Relaxed structures from a DFT study of interstitial H in amorphous In-Ga-Zn oxide (In:Ga:Zn = 1:3:6)

They can include metastable forms and reference structures, such as a clean host or a free molecule. Learned potentials proposed many of the starting structures, and made any amorphous part.

A periodic cell (Ga21HIn7O84Zn42, charge -1), relaxed in r2SCAN:
155
Lattice="12.3828 0 0 0 12.3828 0 0 0 12.3828" pbc="T T T"
Zn 0.325 3.929 0.214
O 10.724 3.931 0.217
O 0.316 2.032 0.355
O 3.007 5.468 0.586
O 0.78 7.562 0.595
O 3.877 3.009 0.671
O 11.718 9.91 0.736
Ga 7.712 10.141 0.733
Ga 5.082 1.643 0.797
Ga 1.126 9.372 0.795
Zn 10.437 8.476 0.875
Zn 11.254 11.796 0.885
O 9.809 6.714 0.966
O 2.455 0.07 1.114
O 6.863 2.127 1.06
O 9.979 0.816 1.226
Ga 5.454 8.735 1.211
Zn 7.473 3.926 1.308
Zn 8.07 0.582 1.362
Zn 4.64 6.041 1.389
Ga 1.187 1.257 1.717
O 7.236 8.415 1.738
Zn 2.625 4.086 1.991
O 0.325 4.913 2.003
Zn 8.163 6.521 2.006
Zn 10.812 4.293 2.131
O 6.285 5.27 2.174
Ga 0.407 6.72 2.185
O 7.815 11.218 2.213
O 2.01 9.8 2.295
O 4.846 10.154 2.398
Zn 3.694 11.642 2.408
O 12.318 0.098 2.462
O 4.83 0.975 2.504
O 8.918 4.412 2.57
O 4.703 7.598 2.577
O 1.874 2.525 2.946
O 11.408 7.724 3.027
Zn 10.605 0.929 3.164
Zn 3.266 8.684 3.361
Zn 1.084 11.204 3.355
Zn 6.489 1.58 3.484
O 3.627 4.86 3.461
O 1.67 7.191 3.46
Zn 6.4 10.748 3.45
O 8.451 1.572 3.607
O 11.021 2.889 3.649
Zn 3.589 1.834 3.738
Zn 6.399 7.755 3.736
Ga 5.444 4.784 3.759
O 8.299 7.021 3.931
Ga 9.164 3.229 3.987
O 2.609 12.225 3.994
Ga 10.08 7.394 4.253
Zn 0.485 2.943 4.409
O 5.57 3.076 4.36
Zn 0.466 8.41 4.387
Zn 2.269 5.705 4.515
O 10.188 12.096 4.632
O 6.472 12.327 4.608
O 0.217 10.237 4.717
O 6.504 9.335 4.861
O 5.988 6.051 5.014
Zn 8.346 12.351 5.036
O 10.275 5.921 5.33
O 9.955 8.97 5.279
O 3.19 9.087 5.26
Ga 10.936 10.62 5.296
O 8.389 3.809 5.482
O 0.709 1.443 5.624
O 1.109 4.457 5.605
Ga 2.243 0.436 5.71
O 3.796 1.506 5.686
In 8.042 5.84 5.813
Zn 8.112 9.333 5.985
Zn 4.906 9.519 6.01
Zn 5.354 0.302 6.099
Zn 4.967 3.011 6.239
O 0.197 7.662 6.189
O 2.884 6.324 6.273
Zn 4.795 6.306 6.509
In 11.853 5.585 6.656
O 8.418 11.195 6.704
In 2.167 8.2 6.858
O 6.354 1.834 7.086
Zn 7.997 2.952 7.144
O 7.871 7.639 7.061
Zn 10.988 8.501 7.117
Ga 2.349 4.695 7.214
O 11.189 10.452 7.152
O 5.269 11.074 7.17
O 2.23 11.764 7.173
Zn 0.071 2.05 7.289
O 4.301 4.437 7.36
O 4.912 8.037 7.392
O 7.471 4.906 7.743
Zn 0.582 10.996 7.739
O 11.421 3.672 7.792
Zn 9.987 12.05 7.863
O 9.248 1.674 7.962
O 10.611 6.806 8.012
Zn 7.054 11.06 8.069
O 1.795 3.064 8.224
O 1.078 5.716 8.18
O 11.944 0.387 8.318
Ga 6.51 7.989 8.304
Zn 3.748 11.496 8.337
O 1.605 9.376 8.44
O 4.184 1.055 8.595
Zn 8.891 5.979 8.674
Ga 5.921 1.529 8.874
Zn 5.748 4.701 8.902
Ga 10.143 2.797 9.087
O 7.175 9.451 9.184
Ga 2.848 2.031 9.312
In 0.319 4.293 9.51
O 6.044 6.729 9.595
Zn 11.674 7.299 9.565
O 9.318 11.325 9.558
O 6.681 12.36 9.59
O 6.339 3.027 9.766
O 9.439 4.376 9.774
O 11.145 9.061 9.846
O 1.8 0.72 10.12
Ga 12.342 0.798 10.084
Zn 2.661 9.301 10.051
In 9.056 9.272 10.144
O 11.663 2.518 10.196
O 4.048 10.806 10.185
O 4.397 4.978 10.428
O 8.802 7.106 10.374
Ga 8.433 0.181 10.522
H 3.574 2.672 10.55
O 2.853 7.495 10.607
Ga 4.495 6.778 10.691
O 9.112 1.848 10.808
Zn 7.892 3.419 10.774
O 11.945 5.913 10.778
Zn 11.964 10.263 10.999
Ga 5.791 11.407 11.138
O 1.596 4.34 11.182
O 11.637 12.1 11.335
Zn 7.146 6.663 11.357
O 1.594 10.154 11.538
Ga 3.399 4.068 11.633
In 9.925 5.57 11.583
In 2.798 11.973 11.55
Zn 1.596 6.379 11.651
O 4.765 0.4 11.859
O 7.813 4.92 12.019
O 7.551 11.9 11.984
Zn 10.652 2.016 12.206
O 9.163 9.54 12.204
O 6.017 9.887 12.196
O 5.434 7.191 12.262

A periodic cell (Ga21HIn7O84Zn42, charge -1), relaxed in HSE06:
155
Lattice="12.3828 0 0 0 12.3828 0 0 0 12.3828" pbc="T T T"
Zn 0.308 3.931 0.198
O 10.708 3.923 0.221
O 0.308 2.035 0.351
O 3.023 5.465 0.586
O 0.788 7.562 0.599
O 3.88 3.01 0.662
O 11.715 9.905 0.735
Ga 7.7 10.141 0.731
Ga 5.073 1.64 0.81
Ga 1.121 9.371 0.793
O 9.789 6.718 0.942
Zn 10.416 8.48 0.86
Zn 11.263 11.803 0.884
O 2.441 0.07 1.102
O 6.846 2.118 1.109
O 9.975 0.813 1.232
Ga 5.457 8.741 1.213
Zn 8.072 0.573 1.348
Zn 7.472 3.923 1.308
Zn 4.654 6.056 1.384
Ga 1.181 1.261 1.706
O 7.232 8.421 1.743
Zn 2.658 4.077 1.995
O 0.318 4.916 1.986
Zn 8.173 6.511 2.017
Zn 10.815 4.272 2.133
O 6.288 5.27 2.176
Ga 0.407 6.714 2.181
O 7.808 11.214 2.202
O 2.006 9.804 2.286
O 4.842 10.16 2.385
Zn 3.677 11.638 2.399
O 12.318 0.106 2.456
O 4.813 0.969 2.506
O 8.921 4.404 2.573
O 4.702 7.609 2.569
O 1.868 2.523 2.936
O 11.4 7.694 3.028
Zn 10.596 0.929 3.168
Zn 3.26 8.687 3.357
Zn 6.394 10.752 3.441
Zn 1.073 11.205 3.351
Zn 6.486 1.589 3.484
O 3.634 4.865 3.468
O 1.663 7.188 3.457
O 8.456 1.58 3.633
Zn 3.562 1.797 3.733
O 11.02 2.89 3.656
Zn 6.405 7.76 3.731
Ga 5.45 4.789 3.759
O 8.307 7.014 3.936
Ga 9.166 3.233 3.994
O 2.595 12.222 4
Ga 10.082 7.384 4.263
Zn 0.488 2.946 4.414
O 5.593 3.092 4.367
Zn 0.445 8.397 4.378
Zn 2.277 5.714 4.521
O 10.186 12.082 4.626
O 6.474 12.33 4.597
O 0.202 10.225 4.695
O 6.505 9.338 4.854
O 5.994 6.052 5.012
Zn 8.348 12.358 5.041
O 9.961 8.966 5.276
O 3.2 9.077 5.263
Ga 10.935 10.615 5.293
O 10.283 5.931 5.353
O 8.416 3.826 5.493
O 0.722 1.46 5.637
O 1.11 4.467 5.61
Ga 2.243 0.441 5.714
O 3.801 1.496 5.675
In 8.04 5.841 5.813
Zn 8.113 9.33 5.974
Zn 4.917 9.512 6.019
Zn 5.368 0.301 6.093
Zn 4.963 3.004 6.231
O 0.207 7.66 6.187
O 2.88 6.333 6.283
Zn 4.791 6.308 6.499
In 11.86 5.59 6.666
O 8.416 11.191 6.704
In 2.164 8.206 6.842
O 7.879 7.633 7.05
O 6.352 1.835 7.09
Zn 7.995 2.957 7.141
Zn 10.995 8.497 7.1
O 11.198 10.453 7.143
Ga 2.345 4.698 7.214
O 5.272 11.079 7.171
O 2.231 11.778 7.173
Zn 0.085 2.051 7.308
O 4.29 4.437 7.346
O 4.939 8.03 7.389
O 7.471 4.917 7.737
Zn 0.589 11 7.739
O 11.433 3.683 7.798
Zn 9.991 12.044 7.872
O 9.258 1.69 7.962
O 10.618 6.809 8.01
Zn 7.058 11.055 8.079
O 1.798 3.07 8.238
O 1.077 5.706 8.178
O 11.951 0.389 8.334
Ga 6.528 7.973 8.299
Zn 3.754 11.509 8.335
O 1.64 9.383 8.42
O 4.178 1.067 8.601
Zn 8.899 5.974 8.674
Ga 5.915 1.527 8.871
Zn 5.739 4.696 8.897
Ga 10.161 2.807 9.076
O 7.195 9.432 9.172
Ga 2.842 2.034 9.322
In 0.325 4.304 9.513
O 6.047 6.725 9.593
Zn 11.617 7.291 9.594
O 9.295 11.323 9.555
O 6.671 12.363 9.595
O 6.34 3.024 9.754
O 9.439 4.369 9.772
O 11.129 9.063 9.866
O 1.8 0.729 10.14
Ga 12.344 0.808 10.095
Zn 2.66 9.301 10.053
In 9.05 9.274 10.149
O 11.671 2.527 10.186
O 4.041 10.819 10.193
O 4.399 4.981 10.434
O 8.814 7.102 10.373
Ga 8.423 0.181 10.518
H 3.584 2.668 10.558
O 2.875 7.502 10.613
Ga 4.508 6.777 10.694
O 9.109 1.838 10.811
Zn 7.897 3.412 10.751
O 11.922 5.894 10.78
Zn 11.959 10.265 11.014
Ga 5.783 11.417 11.149
O 1.596 4.355 11.183
Zn 7.153 6.647 11.347
O 11.629 12.105 11.33
O 1.592 10.155 11.541
In 2.796 11.973 11.549
Ga 3.397 4.075 11.632
In 9.916 5.552 11.588
Zn 1.63 6.387 11.666
O 4.755 0.397 11.875
O 7.813 4.903 12.012
O 7.541 11.905 11.977
Zn 10.64 2.012 12.208
O 9.145 9.545 12.197
O 6.014 9.893 12.195
O 5.445 7.198 12.257

A periodic cell (Ga21HIn7O84Zn42, charge -1), relaxed in r2SCAN:
155
Lattice="12.3828 0 0 0 12.3828 0 0 0 12.3828" pbc="T T T"
Zn 0.258 3.862 0.16
O 0.246 1.968 0.345
O 10.671 3.881 0.254
H 3.387 9.016 0.35
O 3.755 2.88 0.53
O 3.034 5.498 0.643
O 0.798 7.595 0.576
O 11.762 9.925 0.704
Ga 5.073 1.67 0.848
Ga 1.213 9.412 0.77
Zn 10.542 8.451 0.86
Ga 7.682 9.761 0.921
Zn 11.236 11.78 0.93
O 10.09 6.627 1.012
O 2.392 0.021 1.142
Ga 4.808 9.013 1.059
O 6.867 2.067 1.189
Zn 8.016 0.382 1.299
O 9.906 0.752 1.287
Zn 7.435 3.916 1.325
Zn 4.732 6.175 1.297
Ga 1.157 1.253 1.725
O 7.358 8.1 1.731
Zn 2.418 4.224 2.01
O 0.362 4.96 1.953
Zn 10.814 4.372 2.125
O 6.14 5.152 2.132
Zn 8.425 6.478 2.078
Ga 0.406 6.787 2.187
O 7.784 11.053 2.229
O 1.809 9.717 2.433
O 12.272 0.122 2.506
O 4.684 7.721 2.501
O 4.713 10.307 2.501
O 4.722 1.2 2.609
O 8.881 4.475 2.582
Zn 3.671 11.886 2.561
O 1.8 2.559 2.924
O 11.467 7.799 3.105
Zn 10.544 0.935 3.206
Zn 3.253 8.771 3.389
Zn 1.002 11.205 3.394
Zn 6.531 1.616 3.455
O 1.69 7.15 3.487
Zn 6.472 7.825 3.528
Zn 6.338 10.775 3.477
O 10.999 2.95 3.597
O 3.565 4.539 3.625
O 8.488 1.59 3.705
Zn 3.671 2.379 3.782
Ga 5.425 4.804 3.762
Ga 9.169 3.272 3.998
O 8.387 7.051 4.014
O 2.539 12.125 4.117
Zn 0.43 3.022 4.373
O 5.736 3.139 4.435
Ga 10.164 7.439 4.351
Zn 2.26 5.687 4.535
Zn 0.575 8.452 4.457
O 6.452 12.368 4.606
O 10.179 12.085 4.688
O 6.541 9.314 4.822
O 0.265 10.27 4.87
O 5.985 6.107 4.954
Zn 8.329 12.36 5.088
O 3.201 9.127 5.283
O 10.374 5.934 5.362
O 10.01 8.988 5.411
Ga 10.966 10.644 5.381
O 8.477 3.846 5.53
Ga 2.189 0.638 5.622
O 0.577 1.502 5.583
O 1.1 4.47 5.615
O 3.764 1.661 5.676
In 8.042 5.862 5.804
Zn 4.959 9.514 5.944
Zn 8.121 9.315 5.987
Zn 5.293 0.353 6.073
Zn 5.076 3.077 6.265
O 2.903 6.337 6.266
O 0.301 7.755 6.338
Zn 4.818 6.339 6.463
In 11.905 5.646 6.722
O 8.402 11.183 6.732
In 2.301 8.236 6.938
O 6.324 1.819 7.148
Zn 8.003 2.943 7.148
O 7.846 7.633 7.086
O 5.229 11.096 7.122
Zn 12.246 2.093 7.22
Ga 2.394 4.673 7.19
Zn 11.064 8.569 7.243
O 11.266 10.534 7.246
O 4.336 4.478 7.336
O 4.878 8.072 7.382
O 2.2 12.341 7.377
O 7.47 4.887 7.723
O 11.39 3.729 7.826
Zn 0.644 11.162 7.781
Zn 9.991 12.065 7.905
O 9.288 1.693 7.966
O 1.799 3.016 8.124
O 10.604 6.838 8.053
Zn 7.023 11.064 8.08
O 1.153 5.669 8.194
Ga 6.477 7.982 8.311
O 2.109 9.794 8.344
O 11.957 0.478 8.4
Zn 3.774 11.236 8.379
Ga 2.512 1.416 8.587
Zn 8.859 5.998 8.667
O 4.193 0.916 8.888
Ga 5.888 1.516 8.943
Zn 5.754 4.664 8.867
Ga 10.134 2.835 9.129
O 7.125 9.443 9.213
In 0.415 4.238 9.496
O 6.005 6.644 9.511
O 9.308 11.308 9.564
O 6.698 12.353 9.59
Zn 11.509 7.266 9.708
O 6.322 3.028 9.807
O 9.388 4.402 9.788
O 11.13 9.076 9.84
O 1.771 0.812 10.192
Ga 12.309 0.871 10.209
O 11.653 2.593 10.234
Zn 2.728 9.292 10.198
In 9.011 9.292 10.198
O 4.283 4.868 10.336
O 4.135 10.762 10.31
O 8.783 7.108 10.406
O 2.776 7.409 10.421
Ga 8.43 0.192 10.507
Ga 4.436 6.692 10.573
O 9.107 1.864 10.809
Zn 7.874 3.436 10.794
O 11.958 5.847 10.794
Zn 11.925 10.303 11.018
O 1.609 4.304 11.221
Ga 5.855 11.366 11.231
Zn 7.113 6.681 11.388
O 11.502 12.131 11.352
O 1.549 10.238 11.483
In 9.915 5.53 11.599
Zn 1.552 6.388 11.63
In 2.856 12.047 11.557
Ga 3.394 4.145 11.71
O 4.82 0.33 12.006
O 7.574 11.882 11.95
O 7.816 4.926 12.059
O 5.377 7.142 12.097
Zn 10.553 1.968 12.293
O 9.157 9.449 12.264
O 6.056 9.841 12.33

A periodic cell (Ga21HIn7O84Zn42, charge -1), relaxed in HSE06:
155
Lattice="12.3828 0 0 0 12.3828 0 0 0 12.3828" pbc="T T T"
Zn 0.253 3.858 0.146
O 0.246 1.967 0.347
O 10.671 3.873 0.252
H 3.387 9.04 0.332
O 3.766 2.898 0.529
O 3.05 5.508 0.632
O 0.797 7.592 0.582
O 11.749 9.92 0.707
Zn 10.513 8.455 0.827
Ga 1.193 9.407 0.772
Ga 5.063 1.675 0.859
Ga 7.669 9.751 0.927
Zn 11.25 11.79 0.931
O 10.085 6.631 0.986
O 2.385 0.032 1.14
Ga 4.778 9.084 1.089
O 6.853 2.066 1.213
Zn 8.02 0.38 1.291
O 9.907 0.752 1.29
Zn 7.423 3.924 1.328
Zn 4.751 6.219 1.274
Ga 1.154 1.261 1.729
O 7.383 8.102 1.752
O 0.369 4.956 1.941
Zn 2.435 4.235 2.006
Zn 10.822 4.344 2.122
O 6.124 5.158 2.131
Zn 8.449 6.478 2.084
Ga 0.405 6.776 2.184
O 7.779 11.051 2.218
O 1.812 9.723 2.417
O 12.276 0.127 2.506
O 4.684 7.758 2.485
O 4.707 10.347 2.515
O 4.71 1.21 2.614
O 8.887 4.468 2.576
Zn 3.649 11.912 2.579
O 1.8 2.564 2.922
O 11.459 7.747 3.119
Zn 10.539 0.933 3.21
Zn 3.228 8.759 3.393
Zn 0.998 11.199 3.397
Zn 6.528 1.628 3.461
O 1.686 7.146 3.483
Zn 6.479 7.831 3.525
Zn 6.345 10.789 3.478
O 10.998 2.953 3.606
O 3.556 4.557 3.627
O 8.493 1.597 3.717
Zn 3.673 2.395 3.785
Ga 5.415 4.813 3.756
Ga 9.17 3.277 3.996
O 8.393 7.027 4.024
O 2.522 12.118 4.14
Zn 0.435 3.023 4.379
O 5.716 3.151 4.428
Ga 10.161 7.413 4.371
Zn 0.54 8.428 4.449
Zn 2.259 5.699 4.556
O 6.456 12.38 4.605
O 10.176 12.073 4.684
O 6.542 9.321 4.814
O 0.24 10.246 4.843
O 5.976 6.104 4.952
Zn 8.332 12.367 5.097
O 3.211 9.118 5.285
O 10.377 5.926 5.393
O 10.013 8.977 5.407
Ga 10.958 10.635 5.376
O 8.462 3.852 5.516
Ga 2.189 0.649 5.631
O 0.586 1.518 5.599
O 1.103 4.477 5.629
O 3.764 1.657 5.673
In 8.026 5.853 5.803
Zn 8.122 9.306 5.977
Zn 4.967 9.512 5.952
Zn 5.301 0.354 6.074
Zn 5.071 3.071 6.262
O 2.892 6.351 6.29
O 0.307 7.746 6.335
Zn 4.806 6.346 6.459
In 11.908 5.639 6.736
O 8.4 11.174 6.73
In 2.289 8.252 6.919
O 6.326 1.826 7.149
Zn 8.015 2.945 7.142
O 7.852 7.62 7.068
O 5.231 11.099 7.125
Zn 12.257 2.091 7.241
Ga 2.388 4.676 7.2
Zn 11.067 8.559 7.22
O 11.274 10.531 7.235
O 4.325 4.479 7.323
O 4.904 8.072 7.376
O 2.2 12.351 7.384
O 7.485 4.886 7.715
O 11.402 3.732 7.838
Zn 0.648 11.167 7.785
Zn 9.995 12.052 7.912
O 9.307 1.702 7.958
O 1.803 3.015 8.141
O 10.617 6.838 8.051
Zn 7.027 11.055 8.089
O 1.146 5.658 8.201
Ga 6.495 7.964 8.299
O 2.11 9.784 8.335
O 11.967 0.471 8.415
Zn 3.782 11.251 8.385
Ga 2.511 1.416 8.601
Zn 8.878 5.984 8.664
O 4.194 0.929 8.88
Ga 5.889 1.515 8.938
Zn 5.75 4.654 8.855
Ga 10.149 2.832 9.129
O 7.149 9.419 9.196
In 0.417 4.245 9.505
O 6.008 6.626 9.485
O 9.292 11.301 9.564
O 6.692 12.354 9.59
Zn 11.492 7.261 9.712
O 6.329 3.024 9.794
O 9.398 4.389 9.79
O 11.117 9.072 9.867
O 1.78 0.8 10.201
Ga 12.321 0.873 10.218
O 11.667 2.592 10.227
Zn 2.728 9.297 10.196
In 9.01 9.283 10.194
O 4.278 4.862 10.328
O 4.127 10.778 10.32
O 8.8 7.095 10.398
O 2.796 7.414 10.424
Ga 8.423 0.187 10.502
Ga 4.449 6.681 10.559
O 9.114 1.849 10.799
Zn 7.883 3.423 10.778
O 11.949 5.839 10.794
Zn 11.919 10.305 11.029
O 1.612 4.309 11.221
Ga 5.844 11.383 11.249
Zn 7.125 6.646 11.357
O 11.506 12.136 11.352
O 1.545 10.233 11.491
In 9.918 5.512 11.599
Zn 1.579 6.394 11.641
In 2.85 12.04 11.57
Ga 3.395 4.154 11.707
O 7.558 11.901 11.943
O 4.803 0.337 12.016
O 7.829 4.904 12.052
O 5.404 7.125 12.06
O 9.126 9.453 12.249
Zn 10.551 1.961 12.292
O 6.043 9.857 12.348
